Relaxed structures: amorphous SiO2/HfO2 with an oxide layer of 75% Ho and 25% Mo

Each slab has the added oxide between SiO2 below and HfO2 above. Learned potentials melted, quenched and relaxed it. DFT then relaxed only its middle, for up to 12 steps.

A slab (Hf24Ho6Mo2O111Si24), relaxed in r2SCAN:
167
Lattice="10.5 0 0 0 10.5 0 0 0 30" pbc="T T F"
O 2.17 0.05 5.444
O 9.89 1.242 5.404
O 4.675 0.869 5.469
O 7.197 1.579 5.646
O 4.207 8.718 5.806
O 5.341 3.475 5.925
Si 0.76 0.581 6.097
Si 3.661 10.243 6.074
Si 5.706 1.906 6.189
O 4.379 6.017 6.183
O 2.787 3.875 6.286
Si 8.631 1.666 6.397
Si 4.265 4.461 6.638
Si 4.683 7.5 6.796
O 0.191 9.733 6.803
O 1.183 1.843 7.022
O 8.65 3.185 6.986
O 0.354 4.46 6.954
O 6.298 7.531 7.058
Si 1.56 3.396 7.233
O 8.454 5.859 7.361
O 8.646 0.603 7.639
Si 9.352 4.511 7.59
O 3.704 10.429 7.699
O 5.608 1.663 7.806
Si 7.62 7.162 7.945
O 8.622 8.437 7.942
Si 9.533 9.768 7.946
O 3.813 7.754 8.152
O 4.452 4.374 8.263
Si 4.726 0.668 8.729
O 2.054 3.38 8.779
O 9.582 4.357 9.186
Si 3.585 3.454 9.318
O 10.101 10.001 9.424
O 7.309 6.737 9.454
O 5.271 9.854 9.464
Si 4.263 8.51 9.62
O 3.985 1.826 9.689
O 9.078 1.855 10.148
Si 9.011 3.445 10.418
O 2.992 8.92 10.51
Si 10.043 0.622 10.603
O 3.762 4.324 10.622
O 5.219 7.606 10.596
O 7.449 3.787 10.82
O 0.993 1.165 10.917
Si 6.768 7.22 10.89
O 0.034 7.954 11.526
O 7.766 8.352 11.494
O 9.942 3.78 11.703
Ho 2.768 0.784 11.834
O 9.403 10.343 11.918
O 6.779 6.039 11.974
Ho 2.059 7.713 12.126
Si 9.249 8.724 12.062
O 4.985 0.082 12.194
Si 3.754 4.394 12.242
Si 6.843 4.444 12.192
O 2.855 3.115 12.704
O 5.345 4.016 12.653
O 3.162 5.818 12.683
O 9.586 5.997 13.016
O 1.991 9.669 13.06
Si 9.574 4.37 13.158
O 7.936 4.061 13.373
O 9.288 8.453 13.776
Mo 5.112 0.458 13.883
O 6.502 1.51 14.129
O 3.534 1.206 14.169
Si 9.937 6.976 14.223
O 0.149 4.019 14.282
O 1.016 7.415 14.435
O 0.492 1.453 14.523
Ho 2.066 3.071 14.706
Ho 0.682 9.762 14.692
O 5.082 9.444 14.877
O 9.62 6.229 15.632
O 9.082 0.329 15.686
Si 9.891 1.78 15.709
O 4.285 3.49 15.699
O 8.728 2.919 15.841
Ho 6.402 2.976 15.798
O 2.533 9.757 16.055
O 6.995 5.049 16.208
O 7.211 8.108 16.448
O 2.191 4.598 16.49
O 5.267 0.878 16.575
Ho 1.278 6.587 16.558
Mo 4.181 9.771 16.662
O 0.431 1.979 16.948
Hf 8.857 4.765 16.904
Si 3.699 4.213 17.024
O 4.578 8.127 17.02
O 10.162 8.541 16.983
Hf 8.359 9.537 17
Hf 6.196 6.647 17.374
O 4.45 5.543 17.518
O 10.454 5.639 18.014
O 6.576 2.905 18.095
O 3.728 3.065 18.253
O 7.972 5.984 18.299
O 1.998 7.591 18.311
O 6.922 10.272 18.446
O 3.973 10.373 18.432
O 9.187 3.347 18.513
O 9.425 10.476 18.612
Hf 5.476 1.393 18.703
O 1.348 10.41 18.655
Hf 0.226 1.737 18.947
Hf 0.335 8.749 18.951
O 1.081 3.656 19.348
O 6.1 7.401 19.255
Si 0.201 5.03 19.501
Hf 7.797 3.317 19.996
Hf 2.947 3.277 20.146
Hf 2.913 7.002 20.116
Hf 8.08 10.474 20.115
Hf 7.577 6.582 20.175
Hf 2.757 10.299 20.16
O 6.776 1.548 20.308
O 1.208 5.987 20.269
O 9.021 8.506 20.281
O 1.689 1.59 20.388
O 4.195 1.601 20.466
O 9.329 1.613 20.547
O 6.724 4.867 20.498
O 9.373 5.01 20.5
O 3.779 5.125 20.538
O 1.506 8.689 20.579
O 4.042 8.659 20.63
O 2.91 3.349 22.242
O 8.161 3.343 22.238
O 2.903 6.859 22.246
O 8.155 6.853 22.238
O 2.901 10.356 22.243
O 8.151 10.354 22.236
O 0.188 3.351 22.43
O 5.438 3.351 22.43
O 0.181 6.853 22.437
O 5.43 6.854 22.439
O 0.179 10.354 22.437
O 5.429 10.352 22.438
Hf 4.317 1.603 22.725
Hf 9.567 1.603 22.722
Hf 4.321 5.1 22.726
Hf 9.572 5.098 22.721
Hf 4.314 8.604 22.731
Hf 9.566 8.604 22.723
Hf 6.905 3.348 23.821
Hf 1.654 3.351 23.824
Hf 1.652 6.853 23.828
Hf 6.905 6.851 23.823
Hf 1.65 10.354 23.827
Hf 6.902 10.351 23.823
O 2.945 1.603 24.199
O 8.195 1.598 24.196
O 2.949 5.102 24.195
O 8.2 5.097 24.189
O 2.943 8.608 24.203
O 8.195 8.603 24.193
O 0.503 1.606 24.252
O 5.755 1.604 24.251
O 0.508 5.1 24.25
O 5.761 5.099 24.251
O 0.503 8.603 24.25
O 5.755 8.602 24.253

A slab (Hf24Ho6Mo2O111Si24), relaxed in r2SCAN:
167
Lattice="10.5 0 0 0 10.5 0 0 0 30" pbc="T T F"
O 2.688 8.373 5.465
O 5.634 8.903 5.504
O 8.114 7.74 5.562
O 8.917 5.226 5.797
O 0.233 7.231 5.786
O 9.83 2.774 6.009
O 2.514 5.866 6.134
O 7.098 3.295 6.213
Si 9.237 6.753 6.224
Si 4.132 8.754 6.166
O 1.936 1.716 6.285
Si 1.753 7.309 6.312
Si 7.04 8.724 6.308
O 4.581 2.198 6.474
Si 8.638 3.799 6.51
O 4.945 4.82 6.455
O 7.721 10.191 6.528
Si 0.407 1.832 6.836
O 3.812 10.216 6.774
O 10.269 0.332 6.881
Si 5.612 3.394 6.878
Si 3.354 1.25 6.986
Si 3.883 5.871 7.03
O 4.424 7.41 7.054
Si 8.854 0.055 7.64
O 9.16 6.843 7.847
O 6.888 8.104 7.83
O 1.863 7.658 7.931
O 8.757 3.938 8.137
O 0.353 2.418 8.375
O 8.46 1.379 8.49
O 5.71 3.415 8.483
O 3.043 1.366 8.554
O 3.432 5.638 8.585
Si 8.254 7.881 8.702
O 9.001 9.326 8.685
Si 9.342 2.672 8.968
Si 2.546 6.866 9.21
O 1.126 6.667 10.044
Si 3.067 1.924 10.06
Si 5.511 3.544 10.079
O 7.853 7.346 10.142
O 3.908 3.281 10.205
O 9.511 2.865 10.546
O 3.498 7.303 10.486
O 1.573 2.134 10.567
O 6.348 2.277 10.815
O 5.904 4.854 10.88
O 3.721 0.939 11.194
Si 0.643 7.371 11.432
Si 0.29 2.354 11.453
O 0.596 9.012 11.476
Si 8.283 7.634 11.68
O 8.55 9.238 11.777
O 9.702 6.836 11.885
O 10.214 0.937 12.096
Si 3.323 7.087 12.1
Si 6.744 2.115 12.37
Si 9.96 9.829 12.361
O 1.773 6.973 12.527
Si 3.827 1.448 12.727
O 0.459 3.296 12.715
O 7.262 7.053 12.748
O 4.097 8.37 12.689
O 3.348 2.997 12.939
Ho 6.158 5.323 12.913
O 3.874 5.72 12.892
O 7.308 3.48 13.031
O 7.737 1.036 13.104
O 5.406 1.547 13.185
O 3.204 0.274 13.645
Ho 9.343 2.489 13.882
O 9.948 9.572 13.938
Si 3.911 9.327 13.979
Mo 3.107 4.379 14.273
O 9.365 4.823 14.392
O 5.351 9.578 14.636
Hf 6.677 0.581 14.922
O 4.686 4.409 15.014
O 2.933 8.549 15.006
O 2.368 2.935 15.186
O 0.304 1.184 15.262
O 2.162 5.434 15.35
O 6.921 5.827 15.479
O 8.125 1.96 15.636
Mo 8.71 5.902 15.582
O 9.595 7.42 15.736
O 5.413 1.577 16.048
Ho 9.906 9.745 16.014
Si 1.325 2.074 16.107
O 7.562 9.656 16.125
O 0.321 3.209 16.758
Hf 3.252 8.364 16.891
O 2.277 1.273 17.125
O 9.192 5.041 17.076
O 4.987 7.278 17.104
Ho 5.454 5.016 17.163
Hf 8.845 2.725 17.346
O 1.282 8.914 17.37
Hf 4.218 1.475 17.537
Ho 0.941 5.241 17.522
Hf 6.372 8.821 17.54
O 4.376 9.864 17.49
O 3.914 3.516 17.811
O 6.987 3.584 17.767
O 9.284 0.822 17.891
O 2.661 6.866 18.339
O 7.615 7.461 18.259
O 6.851 10.411 18.702
O 1.501 3.943 19.059
O 10.434 6.52 19.117
Hf 1.125 8.148 19.195
O 9.181 3.369 19.295
O 4.819 1.639 19.549
O 5.108 5.185 19.501
O 9.927 8.982 19.686
Hf 8.892 0.214 19.79
Hf 3.422 3.659 19.814
O 5.169 8.615 19.794
Ho 7.042 3.671 19.893
Hf 8.636 7.239 19.917
Hf 4.027 6.958 20.061
O 10.446 1.263 20.349
Hf 5.769 10.484 20.354
Hf 0.323 3.084 20.458
O 2.55 8.476 20.517
O 7.441 1.559 20.619
O 7.845 5.521 20.605
O 2.343 2.211 20.654
O 2.768 5.408 20.669
O 7.667 9.016 20.663
O 3.936 0.086 22.221
O 9.185 0.088 22.22
O 3.931 3.596 22.218
O 9.183 3.588 22.221
O 3.938 7.088 22.219
O 9.186 7.091 22.218
O 1.41 0.09 22.416
O 6.66 0.088 22.412
O 1.407 3.589 22.416
O 6.657 3.589 22.415
O 1.412 7.091 22.41
O 6.662 7.09 22.418
Hf 2.522 1.84 22.705
Hf 7.774 1.839 22.704
Hf 2.525 5.34 22.703
Hf 7.773 5.339 22.704
Hf 2.529 8.84 22.704
Hf 7.778 8.839 22.705
Hf 5.194 0.087 23.802
Hf 10.441 0.087 23.804
Hf 5.186 3.59 23.802
Hf 10.437 3.588 23.804
Hf 5.191 7.089 23.804
Hf 10.443 7.089 23.8
O 1.086 1.838 24.232
O 3.897 1.845 24.173
O 6.337 1.838 24.227
O 9.146 1.84 24.177
O 1.087 5.34 24.226
O 3.894 5.342 24.179
O 6.335 5.338 24.229
O 9.146 5.342 24.175
O 1.093 8.838 24.227
O 3.902 8.838 24.178
O 6.343 8.841 24.23
O 9.152 8.841 24.178

A slab (Hf24Ho6Mo2O111Si24), relaxed in r2SCAN:
167
Lattice="10.5 0 0 0 10.5 0 0 0 30" pbc="T T F"
O 3.106 8.949 5.393
O 0.48 10.253 5.422
O 5.95 8.423 5.545
O 4.925 0.256 5.874
O 8.492 9.428 5.981
O 8.967 1.576 6.123
Si 4.584 9.181 6.071
Si 1.683 9.349 6.117
O 7.892 6.78 6.22
Si 9.61 0.079 6.301
Si 7.364 8.308 6.389
O 0.907 7.991 6.51
O 6.48 2.259 6.637
O 8.209 4.13 6.813
O 10.202 5.732 6.932
Si 8.014 2.541 7.045
Si 5.309 1.259 7.078
Si 8.597 5.654 7.163
O 3.987 2.076 7.447
O 2.145 10.183 7.428
Si 0.682 6.831 7.588
O 4.511 8.769 7.665
O 10.131 0.107 7.858
O 2.105 6.207 7.96
O 7.072 8.589 7.972
O 5.833 0.377 8.341
Si 1.116 0.447 8.422
O 1.533 2.036 8.407
O 8.243 2.182 8.617
Si 3.064 2.583 8.645
Si 5.747 9.278 8.611
O 3.358 4.165 8.712
O 8.265 6.064 8.713
O 0.012 7.313 8.993
Si 2.675 5.5 9.28
O 1.088 0.05 9.99
O 3.795 6.425 9.975
O 3.634 1.948 10.053
Si 8.296 2.659 10.137
O 5.453 8.612 10.053
Si 8.203 5.605 10.24
O 2.911 8.838 10.193
O 8.986 9.266 10.156
O 8.97 4.151 10.297
O 1.542 4.964 10.346
Si 9.892 7.943 10.313
Si 4.129 7.863 10.693
O 6.842 2.857 10.796
O 6.715 5.451 10.838
O 9.056 1.466 10.938
Si 1.719 9.482 11.022
O 9.035 6.756 11.052
O 0.593 8.332 11.343
Si 8.71 10.356 11.336
Si 4.098 2.309 11.564
O 4.653 3.842 11.646
O 7.125 10.365 11.581
Si 6.248 4.119 11.667
Si 0.824 4.726 11.774
O 0.255 3.329 12.136
O 5.144 1.309 12.264
O 4.089 7.784 12.273
O 2.222 10.111 12.435
O 2.807 2.167 12.518
O 0.676 5.979 12.645
O 9.632 10.196 12.626
Si 6.381 0.477 12.893
O 6.875 4.161 13.133
Ho 9.673 1.849 13.283
Si 2.337 0.937 13.431
Ho 9.883 7.518 13.579
O 7.751 8.028 13.559
O 5.692 9.773 13.758
O 7.44 1.219 13.856
Ho 3.516 8.622 14.147
O 1.006 1.335 14.219
O 2.219 3.953 14.476
O 9.109 5.796 14.55
O 1.409 7.919 14.483
Si 6.662 8.634 14.517
O 3.159 0.333 14.69
Hf 7.902 4.421 14.82
O 5.414 7.681 15.024
O 8.999 2.844 15.136
O 7.407 9.405 15.773
Mo 2.155 4.258 16.123
O 2.951 6.086 16.102
O 10.178 0.209 16.157
Hf 1.536 0.524 16.243
Ho 8.221 0.983 16.192
O 9.79 7.938 16.173
O 6.71 4.493 16.446
Hf 1.293 7.33 16.387
O 2.478 9.042 16.548
O 0.596 5.247 16.59
Ho 5.154 6.226 16.608
O 1.185 2.718 16.844
O 3.752 3.686 16.868
O 7.195 7.195 17.2
Mo 8.46 8.384 17.331
O 8.267 10.093 18.016
O 8.416 2.418 18.062
O 1.878 0.293 18.234
O 4.597 7.583 18.157
Hf 10.491 3.872 18.308
O 4.735 10.315 18.301
Hf 7.089 3.949 18.396
O 8.83 5.043 18.381
O 1.543 7.494 18.452
O 5.335 5.18 18.593
Hf 3.235 9.032 18.601
O 1.918 4.583 18.679
O 9.277 7.8 18.822
Hf 3.856 3.759 18.939
O 5.659 2.591 18.981
O 0.14 2.421 19.64
Ho 8.76 0.848 19.79
Hf 5.071 0.846 19.9
Hf 1.583 1.051 20.048
O 3.299 2.23 19.996
Hf 1.846 6.248 19.982
Hf 8.529 6.31 20.047
Hf 5.125 6.717 19.99
O 6.915 7.465 20.152
O 3.339 7.668 20.301
O 7.162 4.798 20.374
O 10.48 5.378 20.363
O 6.845 0.107 20.468
O 3.571 5.113 20.47
O 3.312 10.235 20.451
O 0.025 10.312 20.483
O 1.69 1.005 22.114
O 5.191 1.005 22.117
O 8.691 1.006 22.117
O 1.692 6.257 22.123
O 5.191 6.253 22.12
O 8.695 6.257 22.12
O 1.695 3.729 22.312
O 5.194 3.726 22.314
O 8.694 3.729 22.317
O 1.694 8.978 22.315
O 5.195 8.976 22.312
O 8.693 8.978 22.314
Hf 3.444 4.843 22.602
Hf 6.944 4.841 22.602
Hf 10.444 4.844 22.605
Hf 3.445 10.09 22.597
Hf 6.945 10.092 22.6
Hf 10.443 10.092 22.598
Hf 1.694 2.254 23.7
Hf 5.193 2.254 23.703
Hf 8.694 2.254 23.703
Hf 1.693 7.507 23.707
Hf 5.193 7.505 23.704
Hf 8.693 7.506 23.704
O 3.443 0.959 24.068
O 6.944 0.958 24.074
O 10.443 0.959 24.07
O 3.443 3.4 24.128
O 6.942 3.4 24.129
O 10.446 3.4 24.127
O 3.445 6.209 24.076
O 6.944 6.209 24.073
O 10.443 6.211 24.078
O 3.445 8.651 24.128
O 6.942 8.651 24.128
O 10.443 8.653 24.127

A slab (Hf24Ho6Mo2O111Si24), relaxed in r2SCAN:
167
Lattice="10.5 0 0 0 10.5 0 0 0 29" pbc="T T F"
O 5.563 3.87 5.038
O 8.309 4.967 5.052
O 2.836 3.386 5.272
O 0.028 6.51 5.312
O 0.514 9.245 5.428
O 0.252 3.848 5.535
O 1.137 1.319 5.73
Si 7.028 4.199 5.74
Si 9.777 5.136 5.774
O 6.629 0.207 5.932
O 7.637 2.713 5.948
Si 4.324 3.213 5.914
O 9.182 0.542 5.951
O 4.456 1.588 6.043
Si 1.472 2.885 6.009
Si 0.607 7.782 6.142
O 4.326 9.26 6.091
Si 0.201 0.11 6.263
Si 7.81 1.194 6.448
Si 5.103 0.162 6.484
O 2.194 7.564 6.46
O 6.644 5.121 7.035
Si 3.623 8.075 7.031
O 4.559 6.758 7.244
O 4.365 4.037 7.337
O 9.522 5.233 7.361
O 10.154 7.907 7.465
O 1.792 2.909 7.6
Si 5.218 5.362 7.803
O 0.399 10.289 7.884
O 7.838 1.337 8.05
O 5.194 0.178 8.092
O 3.38 8.829 8.456
Si 10.381 8.952 8.697
Si 9.424 4.996 8.919
Si 0.996 2.99 9.044
O 10.162 2.027 9.137
O 8.306 3.832 9.105
Si 8.546 2.233 9.216
Si 4.595 9.64 9.223
O 0.408 4.484 9.322
O 5.315 5.41 9.374
O 1.082 8.27 9.537
O 5.646 8.472 9.741
O 9.088 8.937 9.668
O 8.967 6.274 9.764
O 2.008 2.673 10.261
O 4.226 10.483 10.588
O 7.864 1.906 10.665
Si 8.971 7.619 10.653
Si 5.007 5.03 10.902
Si 1.164 8.309 11.143
O 5.95 3.755 11.22
O 3.517 4.584 11.225
Si 6.009 7.859 11.211
O 7.588 7.697 11.439
O 1.038 9.918 11.477
Si 2.307 3.567 11.6
Si 6.803 2.515 11.732
O 5.355 6.432 11.654
O 10.255 7.564 11.664
O 2.401 7.61 11.825
O 1.058 4.397 12.131
Si 4.866 10.49 12.111
O 5.993 1.173 12.224
O 5.472 8.963 12.27
O 2.798 2.572 12.829
O 9.232 10.195 12.806
Si 0.323 10.251 12.898
O 7.518 3.02 13.111
O 3.956 10.488 13.433
O 0.578 1.279 13.509
Ho 3.177 8.365 13.646
Ho 0.75 5.494 13.859
O 1.083 9.284 13.953
Ho 8.24 1.017 14.055
Si 1.867 2.129 14.092
O 5.031 4.921 14.488
O 9.133 5.567 14.599
O 2.477 6.54 14.684
O 5.164 7.679 14.743
O 1.239 3.483 14.791
Hf 7.664 4.064 14.901
O 6.557 0.049 15.136
O 9.097 2.772 15.201
O 2.483 1.266 15.314
Mo 5.262 6.189 15.633
O 9.063 10.431 15.75
Ho 4.361 0.166 15.8
O 6.332 2.978 15.889
O 2.892 8.976 15.914
O 6.997 5.832 16.038
Ho 0.798 10.165 16.052
O 0.19 7.972 16.249
O 7.925 8.165 16.219
O 0.663 5.485 16.406
Hf 9.269 6.532 16.417
Hf 0.106 3.383 16.523
Hf 2.056 7.192 16.522
Mo 7.516 9.848 16.596
O 4.112 6.46 17.103
O 0.272 1.549 17.22
O 8.925 4.413 17.227
O 5.686 9.5 17.3
O 7.451 1.131 17.499
O 4.521 1.28 17.826
Hf 5.969 2.673 17.777
O 1.459 9.779 18.13
O 5.53 4.564 18.203
O 1.43 3.531 18.31
O 8.648 6.662 18.38
O 8.398 9.565 18.408
O 1.543 6.892 18.535
Ho 1.547 1.343 19.04
O 7.584 2.887 19.217
Hf 8.32 4.734 19.171
Hf 5.005 6.334 19.248
Hf 4.98 9.7 19.207
Hf 8.339 0.986 19.347
O 3.732 8.057 19.292
Hf 1.498 5.13 19.377
O 6.253 8.058 19.474
Hf 1.709 8.656 19.687
Hf 8.378 8.041 19.75
O 6.634 0.182 20.024
O 10.216 0.666 19.968
O 10.109 5.05 20.03
O 3.356 5.341 20.007
O 3.109 10.445 20.002
O 6.808 5.632 20.071
O 10.275 8.347 20.103
O 1.458 1.589 21.622
O 4.963 1.587 21.621
O 8.461 1.591 21.622
O 1.467 6.839 21.636
O 4.966 6.838 21.636
O 8.468 6.844 21.642
O 1.462 4.313 21.827
O 4.965 4.312 21.824
O 8.464 4.316 21.83
O 1.466 9.56 21.819
O 4.965 9.557 21.82
O 8.465 9.562 21.828
Hf 3.215 0.176 22.102
Hf 6.714 0.175 22.106
Hf 10.216 0.178 22.104
Hf 3.214 5.427 22.116
Hf 6.714 5.43 22.121
Hf 10.215 5.43 22.123
Hf 1.461 2.837 23.21
Hf 4.962 2.837 23.209
Hf 8.461 2.838 23.211
Hf 1.468 8.093 23.217
Hf 4.965 8.091 23.218
Hf 8.467 8.095 23.224
O 3.213 1.544 23.573
O 6.711 1.543 23.578
O 10.21 1.543 23.579
O 3.212 3.985 23.639
O 6.711 3.985 23.643
O 10.212 3.984 23.645
O 3.218 6.796 23.59
O 6.715 6.796 23.596
O 10.223 6.797 23.599
O 3.216 9.241 23.638
O 6.713 9.239 23.639
O 10.219 9.241 23.638

A slab (Hf24Ho6Mo2O111Si24), relaxed in r2SCAN:
167
Lattice="10.5 0 0 0 10.5 0 0 0 30" pbc="T T F"
O 8.124 0.929 5.449
O 9.106 3.44 5.649
O 7.974 6.078 5.593
O 0.269 1.223 5.721
O 7.489 8.835 5.666
O 5.513 0.102 5.762
Si 9.298 1.867 6.087
Si 7.098 10.354 6.111
O 2.879 0.58 6.261
Si 7.268 7.373 6.346
O 4.642 2.486 6.354
Si 8.251 4.642 6.371
O 5.643 7.14 6.386
O 1.047 9.253 6.526
Si 1.318 0.357 6.641
Si 4.408 0.924 6.645
O 6.774 4.021 6.571
O 4.247 4.987 6.608
O 2.831 7.26 6.705
Si 5.257 3.793 7.04
Si 4.265 6.544 7.028
Si 1.547 7.996 7.432
O 7.22 0.104 7.722
O 9.171 1.807 7.707
O 0.276 7.023 7.714
O 9.016 5.047 7.76
O 8.074 7.434 7.78
O 4.71 0.629 8.235
O 1.049 0.831 8.178
Si 9.333 6.546 8.334
O 5.75 8.758 8.539
O 5.366 3.629 8.653
O 4.401 6.579 8.65
O 2.059 8.61 8.839
Si 6.03 10.327 8.776
Si 10.263 1.562 8.859
O 2.837 3.448 9.212
O 0.269 2.931 9.563
Si 4.297 2.999 9.646
Si 5.191 7.636 9.582
O 9.473 0.552 9.861
O 9.15 6.6 9.931
O 6.704 0.252 10.182
O 6.474 7.023 10.336
Si 1.538 3.554 10.362
Si 2.546 8.78 10.373
O 4.114 8.289 10.57
O 1.448 5.136 10.665
O 2.463 10.293 10.811
Si 8.246 10.48 10.751
Si 7.996 7.282 10.872
O 8.323 8.868 10.913
O 4.59 2.267 10.963
O 1.602 7.756 11.176
O 1.724 2.722 11.746
Si 1.407 6.311 11.828
O 8.426 0.761 12.149
Ho 3.188 1.089 12.269
O 7.998 6.553 12.32
O 10.499 6.315 12.554
O 9.29 4.024 12.785
O 2.628 6.087 12.879
Si 9.164 5.584 13.116
Ho 0.113 2.567 13.547
O 3.433 9.481 13.478
O 1.306 0.589 13.612
Si 7.966 0.443 13.693
O 6.404 0.914 13.817
O 8.069 9.401 13.997
O 1.02 8.237 14.249
O 3.907 1.738 14.305
Si 2.618 5.566 14.412
Mo 1.987 9.605 14.444
O 3.775 4.417 14.529
O 8.951 1.369 14.609
O 1.205 4.75 14.592
O 8.74 5.909 14.618
O 6.086 3.354 14.656
Ho 7.348 7.555 14.66
Si 5.477 1.829 14.752
O 5.648 6.203 14.845
Si 5.266 4.662 15.121
O 2.955 6.608 15.621
O 0.757 2.405 15.671
O 5.616 8.643 16.018
O 2.402 10.053 16.212
O 5.342 1.362 16.298
Ho 2.902 1.758 16.338
O 10.109 9.517 16.415
Hf 0.587 4.444 16.476
O 10.41 6.531 16.515
Ho 9.62 1.21 16.712
Hf 4.644 7.087 16.716
O 8.04 7.86 16.741
O 5.257 4.757 16.752
O 2.337 3.76 17.181
Mo 9.724 7.993 17.222
O 9.524 3.468 17.269
Ho 5.733 10.147 17.567
O 7.787 0.619 18.087
O 4.007 8.614 18.147
O 0.84 0.718 18.233
O 3.737 0.748 18.271
O 0.975 8.131 18.291
O 5.952 7.003 18.365
O 7.796 5.631 18.533
O 0.63 5.203 18.621
O 3.838 5.954 18.554
Hf 2.303 9.609 18.603
Hf 5.91 4.798 18.662
Hf 9.159 4.341 19.06
Hf 2.614 4.42 19.051
O 9.221 7.923 19.128
O 7.244 3.293 19.215
O 4.458 3.437 19.292
Hf 7.742 1.442 19.908
Hf 7.465 7.153 19.945
Hf 3.97 1.664 20.048
Hf 0.725 6.942 19.988
Hf 4.358 7.39 19.992
Hf 0.556 1.406 20.096
O 9.544 2.706 20.088
O 2.11 2.773 20.067
O 2.456 8.216 20.202
O 5.827 0.819 20.314
O 6.013 8.486 20.326
O 2.357 0.272 20.463
O 9.377 0.261 20.54
O 5.844 5.74 20.524
O 2.232 5.674 20.586
O 9.43 5.783 20.559
O 0.613 1.605 22.168
O 4.113 1.612 22.164
O 7.613 1.612 22.166
O 0.617 6.855 22.171
O 4.114 6.863 22.169
O 7.613 6.864 22.171
O 0.615 4.329 22.362
O 4.114 4.337 22.365
O 7.617 4.338 22.359
O 0.614 9.579 22.352
O 4.115 9.585 22.366
O 7.613 9.586 22.365
Hf 2.363 0.199 22.646
Hf 9.365 0.201 22.647
Hf 5.865 5.454 22.65
Hf 5.863 0.202 22.651
Hf 2.364 5.45 22.654
Hf 9.367 5.452 22.653
Hf 4.113 2.864 23.75
Hf 7.614 2.868 23.748
Hf 0.613 2.861 23.753
Hf 0.614 8.116 23.751
Hf 4.113 8.114 23.755
Hf 7.613 8.117 23.756
O 2.362 1.569 24.118
O 5.861 1.574 24.121
O 9.363 1.571 24.119
O 2.366 6.821 24.125
O 5.862 6.823 24.124
O 9.364 6.823 24.124
O 2.362 4.011 24.182
O 5.866 4.014 24.174
O 9.364 4.013 24.179
O 2.359 9.264 24.177
O 5.864 9.265 24.183
O 9.367 9.266 24.175
